Relaxed structures: P-62m CaAgAs(10-10) on P63/mmc MoTe2(0001)

3 cells of CaAgAs(10-10) on 8 of MoTe2(0001), with [1-210] along [11-20]; the film is strained by −1.2% and −4.0% in the plane and +2.2% along its normal. The learned potential PET-MAD placed the film on the substrate, for up to three pairs of terminations. DFT then relaxed up to 6 Å on each side of the interface, with the rest of the substrate held and the rest of the film rigid, and the same atoms of each slab alone.

The strained slab of P-62m CaAgAs(10-10) alone (36 Ag, 36 As and 36 Ca atoms), relaxed in r2SCAN+rVV10:
108
Lattice="7.0916 0 0 0 12.2831 0 0 0 38.4" pbc="T T F"
Ca 4.19 0.042 7.154
Ca 4.19 4.136 7.154
Ca 4.19 8.231 7.154
As 2.349 2.089 7.565
As 2.349 6.184 7.565
As 2.349 10.278 7.565
Ag 6.922 2.09 8.257
Ag 6.922 6.185 8.255
Ag 6.922 10.278 8.257
As 5.792 0.043 9.622
As 5.793 4.138 9.622
As 5.792 8.231 9.622
Ca 1.681 0.043 9.654
Ag 4.015 2.09 9.707
Ca 1.68 4.137 9.654
Ag 4.015 6.184 9.707
Ca 1.681 8.231 9.654
Ag 4.016 10.278 9.707
Ag 6.675 2.09 11.297
Ag 6.676 6.185 11.297
Ag 6.675 10.28 11.297
As 2.251 2.091 11.8
As 2.251 6.185 11.801
As 2.251 10.28 11.8
Ca 4.34 0.042 12.28
Ca 4.34 4.137 12.28
Ca 4.34 8.231 12.28
Ca 0.799 0.046 13.403
Ca 0.799 4.141 13.403
Ca 0.799 8.235 13.403
As 5.803 2.085 13.9
As 5.803 6.179 13.9
As 5.803 10.274 13.9
Ag 3.15 2.097 14.403
Ag 3.15 6.191 14.403
Ag 3.15 10.286 14.403
As 2.26 0.041 16.014
Ca 5.202 0.03 16.016
Ag 0.49 2.069 16.013
As 2.26 4.135 16.014
Ca 5.202 4.124 16.016
Ag 0.49 6.164 16.013
As 2.26 8.229 16.014
Ca 5.202 8.219 16.016
Ag 0.49 10.258 16.013
Ag 3.147 2.1 17.625
Ag 3.147 6.194 17.625
Ag 3.147 10.288 17.625
As 5.802 2.086 18.13
As 5.802 6.181 18.13
As 5.802 10.275 18.13
Ca 0.8 0.045 18.627
Ca 0.8 4.139 18.627
Ca 0.8 8.233 18.627
Ca 4.345 0.046 19.758
Ca 4.345 4.141 19.758
Ca 4.345 8.235 19.758
As 2.257 2.085 20.256
As 2.257 6.179 20.256
As 2.257 10.274 20.256
Ag 6.696 2.097 20.758
Ag 6.696 6.191 20.758
Ag 6.696 10.286 20.758
Ca 1.656 0.03 22.371
As 5.806 0.041 22.369
Ag 4.035 2.069 22.368
Ca 1.656 4.124 22.371
As 5.806 4.135 22.369
Ag 4.035 6.164 22.368
Ca 1.656 8.219 22.371
As 5.806 8.229 22.369
Ag 4.035 10.258 22.368
Ag 6.692 2.1 23.98
Ag 6.692 6.194 23.98
Ag 6.692 10.288 23.98
As 2.256 2.086 24.485
As 2.256 6.181 24.485
As 2.256 10.275 24.485
Ca 4.346 0.045 24.982
Ca 4.346 4.139 24.982
Ca 4.346 8.233 24.982
Ca 0.799 0.046 26.113
Ca 0.799 4.141 26.113
Ca 0.799 8.235 26.113
As 5.807 2.089 26.568
As 5.807 6.184 26.568
As 5.807 10.278 26.568
Ag 3.155 2.094 27.1
Ag 3.155 6.189 27.1
Ag 3.155 10.283 27.1
As 2.267 0.046 28.733
Ca 5.242 0.045 28.729
Ag 0.489 2.095 28.676
As 2.267 4.14 28.733
Ca 5.242 4.14 28.729
Ag 0.489 6.19 28.676
As 2.267 8.234 28.733
Ca 5.242 8.234 28.729
Ag 0.489 10.284 28.676
Ag 3.382 2.095 30.13
Ag 3.382 6.19 30.13
Ag 3.382 10.284 30.13
As 5.897 2.09 30.816
As 5.897 6.184 30.816
As 5.897 10.279 30.816
Ca 0.672 0.044 31.218
Ca 0.672 4.138 31.218
Ca 0.672 8.232 31.218
